Relaxed structures: Fm-3m PrH2(111) on F-43m GaSb(110)

10 cells of PrH2(111) on 5 of GaSb(110), with [21-3] along [1-11]; the film is strained by +4.3% and −4.9% in the plane and +0.1% along its normal. The learned potential PET-MAD placed the film on the substrate, for up to three pairs of terminations. DFT then relaxed up to 6 Å on each side of the interface, with the rest of the substrate held and the rest of the film rigid, and the same atoms of each slab alone.

The interface (55 Ga, 80 H, 40 Pr and 55 Sb atoms), relaxed in r2SCAN+rVV10:
230
Lattice="-8.6404 6.1097 0 -4.3202 -12.2194 0 0 0 50.4" pbc="T T F"
Sb -6.486 -10.483 7.582
Sb -10.806 -4.374 7.582
Sb -6.486 -4.373 7.582
Sb -2.166 -4.373 7.582
Sb -6.486 1.736 7.582
Ga -4.328 -11.761 8.362
Ga -8.648 -5.651 8.362
Ga -4.328 -5.651 8.362
Ga -8.648 0.458 8.362
Ga -4.328 0.458 8.362
Ga -6.476 -9.193 9.92
Ga -10.796 -3.083 9.92
Ga -6.476 -3.083 9.92
Ga -2.156 -3.083 9.92
Ga -6.476 3.026 9.92
Sb -8.638 -7.652 10.048
Sb -4.317 -7.652 10.048
Sb -8.638 -1.542 10.048
Sb -4.317 -1.542 10.048
Sb -8.637 4.568 10.048
Ga -4.317 -12.205 12.191
Sb -6.477 -10.667 12.155
Ga -8.638 -6.095 12.191
Ga -4.317 -6.095 12.191
Sb -10.797 -4.557 12.155
Sb -6.477 -4.557 12.155
Sb -2.157 -4.557 12.155
Ga -8.638 0.015 12.191
Ga -4.317 0.015 12.191
Sb -6.477 1.552 12.155
Ga -6.48 -9.165 14.337
Sb -8.64 -7.637 14.337
Sb -4.32 -7.637 14.337
Ga -10.801 -3.055 14.337
Ga -6.48 -3.055 14.337
Ga -2.16 -3.055 14.337
Sb -8.64 -1.527 14.337
Sb -4.32 -1.527 14.337
Ga -6.48 3.055 14.337
Sb -8.64 4.582 14.337
Ga -8.64 -6.11 16.497
Ga -4.32 -6.11 16.497
Sb -10.801 -4.582 16.497
Sb -6.48 -4.582 16.497
Sb -2.16 -4.582 16.497
Ga -8.64 0 16.497
Ga -4.32 0 16.497
Ga 0 0 16.497
Sb -6.48 1.527 16.497
Sb -2.16 1.527 16.497
Ga -6.48 -9.165 18.657
Sb -8.64 -7.637 18.657
Sb -4.32 -7.637 18.657
Ga -10.801 -3.055 18.657
Ga -6.48 -3.055 18.657
Ga -2.16 -3.055 18.657
Sb -8.64 -1.527 18.657
Sb -4.32 -1.527 18.657
Ga -6.48 3.055 18.657
Sb -8.64 4.582 18.657
Ga -8.64 -6.11 20.817
Ga -4.32 -6.11 20.817
Sb -10.801 -4.582 20.817
Sb -6.48 -4.582 20.817
Sb -2.16 -4.582 20.817
Ga -8.64 0 20.817
Ga -4.32 0 20.817
Ga 0 0 20.817
Sb -6.48 1.527 20.817
Sb -2.16 1.527 20.817
Ga -6.48 -9.165 22.977
Sb -8.64 -7.637 22.977
Sb -4.32 -7.637 22.977
Ga -10.801 -3.055 22.977
Ga -6.48 -3.055 22.977
Ga -2.16 -3.055 22.977
Sb -8.64 -1.527 22.977
Sb -4.32 -1.527 22.977
Ga -6.48 3.055 22.977
Sb -8.64 4.582 22.977
Ga -4.351 -6.08 25.119
Sb -10.807 -4.611 25.112
Sb -6.541 -4.627 25.093
Sb -2.135 -4.59 25.135
Ga -4.281 0.016 25.112
Ga -8.58 0.074 25.072
Sb -6.452 -10.683 25.186
Ga -8.663 -6.199 25.214
Sb -6.419 1.563 25.167
Ga -8.637 6.054 25.199
Ga -10.825 -2.806 27.019
Sb -4.306 -1.671 27.143
Ga -6.53 -3.078 27.198
Sb -8.599 -1.431 27.207
Sb -4.404 -7.528 27.318
Ga -6.479 -9.194 27.403
Ga -2.114 -3.137 27.352
Ga -6.373 2.947 27.446
Sb -8.532 4.507 27.407
Sb -8.634 -7.607 27.501
Ga -12.64 -5.816 29.286
Sb -10.638 -4.054 29.265
Sb -6.568 -4.329 29.522
Ga -4.169 -0.683 29.52
Sb -2.212 1.232 29.493
Sb -2.181 -4.651 29.57
Ga -8.69 -0.365 29.627
Sb -6.418 1.377 29.647
Ga -4.655 -6.286 29.688
Ga -8.844 -6.023 29.713
H -12.133 -6.634 30.785
H -7.646 -8.136 31.515
H -3.797 -9.365 31.873
H -5.628 -1.891 31.852
Pr -4.042 -3.514 31.98
Pr -7.853 -2.369 32.035
Pr -1.148 -1.057 31.997
Pr -5.576 3.774 32.047
Pr -2.972 -7.248 32.057
Pr -6.901 -6.061 32.169
Pr -10.845 -4.931 32.205
Pr -4.832 0.197 32.243
Pr -8.714 1.345 32.16
Pr -6.051 -9.585 32.276
H -8.578 -4.476 32.278
H -1.743 -3.118 32.618
H -4.599 -5.614 32.679
H -8 3.633 32.658
H -4.47 -11.386 32.939
H -2.32 -5.138 32.902
H -10.176 -2.846 32.9
H -3.377 -1.497 32.898
H -9.385 -0.769 32.874
H -7.066 -0.311 32.909
H -4.051 2.338 32.938
H -5.219 -7.606 32.97
H -9.181 -6.49 32.998
H -6.236 -3.866 32.961
H -2.556 0.536 33.001
H -6.486 1.842 33.166
H -3.055 -7.198 34.437
H -3.946 -3.52 34.39
H -7.813 -2.312 34.433
H -0.951 -1.115 34.364
H -5.631 3.806 34.418
H -6.922 -5.954 34.531
H -8.723 1.388 34.495
H -6.051 -9.675 34.599
H -10.81 -4.76 34.553
H -4.8 0.131 34.593
Pr -9.194 -6.378 35.342
Pr -7.867 3.491 35.278
Pr -4.417 -11.262 35.372
Pr -5.302 -7.566 35.368
Pr -2.319 -5.086 35.353
Pr -6.184 -3.851 35.369
Pr -10.079 -2.645 35.355
Pr -3.177 -1.447 35.359
Pr -7.055 -0.201 35.363
Pr -4.001 2.262 35.379
H -3.67 -9.152 36.125
H -11.433 -6.701 36.149
H -4.558 -5.446 36.119
H -8.442 -4.243 36.113
H -1.499 -3.001 36.102
H -5.42 -1.756 36.124
H -9.315 -0.535 36.124
H -2.389 0.636 36.133
H -6.285 1.904 36.128
H -7.543 -7.899 36.161
H -4.429 -11.181 37.667
H -5.293 -7.515 37.667
H -9.181 -6.293 37.667
H -2.269 -5.071 37.667
H -6.157 -3.849 37.667
H -10.045 -2.627 37.667
H -3.133 -1.406 37.667
H -7.021 -0.184 37.667
H -3.997 2.26 37.667
H -7.885 3.482 37.667
Pr -3.647 -9.078 38.534
Pr -7.535 -7.856 38.534
Pr -11.423 -6.635 38.534
Pr -4.511 -5.412 38.534
Pr -8.399 -4.191 38.534
Pr -1.486 -2.969 38.534
Pr -5.375 -1.747 38.534
Pr -9.263 -0.525 38.534
Pr -2.35 0.697 38.534
Pr -6.239 1.919 38.534
H -5.902 -9.431 39.421
H -9.79 -8.209 39.421
H -2.877 -6.987 39.421
H -6.766 -5.765 39.421
H -10.654 -4.543 39.421
H -3.742 -3.321 39.421
H -7.63 -2.099 39.421
H -0.717 -0.877 39.421
H -4.606 0.345 39.421
H -8.494 1.567 39.421
H -3.628 -9.051 40.973
H -7.516 -7.829 40.973
H -11.404 -6.607 40.973
H -4.492 -5.385 40.973
H -8.38 -4.164 40.973
H -1.468 -2.942 40.973
H -5.356 -1.72 40.973
H -9.244 -0.498 40.973
H -2.332 0.724 40.973
H -6.22 1.946 40.973
Pr -5.884 -9.404 41.758
Pr -9.772 -8.182 41.758
Pr -2.86 -6.96 41.758
Pr -6.748 -5.738 41.758
Pr -10.636 -4.516 41.758
Pr -3.724 -3.295 41.758
Pr -7.612 -2.073 41.758
Pr -0.7 -0.851 41.758
Pr -4.588 0.371 41.758
Pr -8.476 1.593 41.758
H -4.251 -10.98 42.712
H -5.115 -7.314 42.712
H -9.003 -6.092 42.712
H -2.091 -4.87 42.712
H -5.979 -3.648 42.712
H -9.867 -2.426 42.712
H -2.955 -1.204 42.712
H -6.843 0.018 42.712
H -3.819 2.462 42.712
H -7.707 3.683 42.712

The strained slab of Fm-3m PrH2(111) alone (80 H and 40 Pr atoms), relaxed in r2SCAN+rVV10:
120
Lattice="-8.6404 6.1097 0 -4.3202 -12.2194 0 0 0 25.6" pbc="T T F"
H -3.837 -9.333 7.14
H -7.725 -8.111 7.14
H -11.613 -6.889 7.139
H -4.7 -5.667 7.14
H -8.589 -4.446 7.14
H -1.676 -3.224 7.14
H -5.565 -2.002 7.14
H -9.453 -0.78 7.14
H -2.54 0.442 7.14
H -6.429 1.664 7.14
Pr -6.104 -9.695 8.1
Pr -3.08 -7.251 8.1
Pr -6.968 -6.029 8.1
Pr -10.856 -4.807 8.1
Pr -3.944 -3.585 8.1
Pr -7.832 -2.363 8.1
Pr -0.919 -1.141 8.1
Pr -4.808 0.081 8.1
Pr -8.696 1.303 8.1
Pr -5.672 3.747 8.1
H -4.468 -11.264 8.8
H -5.332 -7.598 8.8
H -9.221 -6.376 8.8
H -2.308 -5.154 8.8
H -6.197 -3.932 8.8
H -10.085 -2.71 8.8
H -3.172 -1.488 8.799
H -7.061 -0.266 8.799
H -4.036 2.177 8.799
H -7.925 3.399 8.799
H -6.07 -9.652 10.394
H -3.045 -7.208 10.394
H -6.934 -5.986 10.394
H -10.822 -4.765 10.394
H -3.91 -3.543 10.394
H -7.798 -2.321 10.394
H -0.885 -1.099 10.394
H -4.774 0.123 10.394
H -8.662 1.345 10.394
H -5.638 3.789 10.394
Pr -4.436 -11.221 11.216
Pr -5.3 -7.555 11.216
Pr -9.188 -6.333 11.216
Pr -2.276 -5.111 11.216
Pr -6.164 -3.889 11.216
Pr -10.052 -2.667 11.216
Pr -3.14 -1.445 11.216
Pr -7.028 -0.223 11.216
Pr -4.004 2.221 11.216
Pr -7.892 3.442 11.216
H -3.669 -9.13 12.054
H -7.557 -7.908 12.054
H -11.445 -6.686 12.054
H -4.533 -5.464 12.054
H -8.421 -4.242 12.054
H -1.509 -3.02 12.054
H -5.397 -1.798 12.054
H -9.285 -0.576 12.054
H -2.373 0.646 12.054
H -6.261 1.868 12.054
H -4.427 -11.208 13.58
H -5.291 -7.542 13.58
H -9.179 -6.32 13.58
H -2.267 -5.098 13.58
H -6.155 -3.876 13.58
H -10.044 -2.654 13.58
H -3.131 -1.432 13.58
H -7.019 -0.21 13.58
H -3.995 2.234 13.58
H -7.883 3.456 13.58
Pr -3.645 -9.105 14.448
Pr -7.533 -7.883 14.448
Pr -11.421 -6.661 14.448
Pr -4.509 -5.439 14.448
Pr -8.397 -4.217 14.448
Pr -1.485 -2.995 14.448
Pr -5.373 -1.773 14.448
Pr -9.261 -0.552 14.448
Pr -2.349 0.671 14.448
Pr -6.237 1.892 14.448
H -5.9 -9.457 15.334
H -9.788 -8.236 15.334
H -2.876 -7.014 15.334
H -6.764 -5.792 15.334
H -10.652 -4.57 15.334
H -3.74 -3.348 15.334
H -7.628 -2.126 15.334
H -0.716 -0.904 15.334
H -4.604 0.318 15.334
H -8.492 1.54 15.334
H -3.626 -9.078 16.886
H -7.514 -7.856 16.886
H -11.402 -6.634 16.886
H -4.49 -5.412 16.886
H -8.378 -4.19 16.886
H -1.466 -2.968 16.886
H -5.354 -1.746 16.886
H -9.242 -0.524 16.886
H -2.33 0.698 16.886
H -6.218 1.92 16.886
Pr -5.882 -9.431 17.672
Pr -9.77 -8.209 17.672
Pr -2.858 -6.987 17.672
Pr -6.746 -5.765 17.672
Pr -10.634 -4.543 17.672
Pr -3.722 -3.321 17.672
Pr -7.61 -2.099 17.672
Pr -0.698 -0.877 17.672
Pr -4.586 0.345 17.672
Pr -8.474 1.567 17.672
H -4.249 -11.007 18.626
H -5.114 -7.341 18.626
H -9.002 -6.119 18.626
H -2.089 -4.897 18.626
H -5.978 -3.675 18.626
H -9.866 -2.453 18.626
H -2.953 -1.231 18.626
H -6.842 -0.009 18.626
H -3.817 2.435 18.626
H -7.706 3.657 18.626
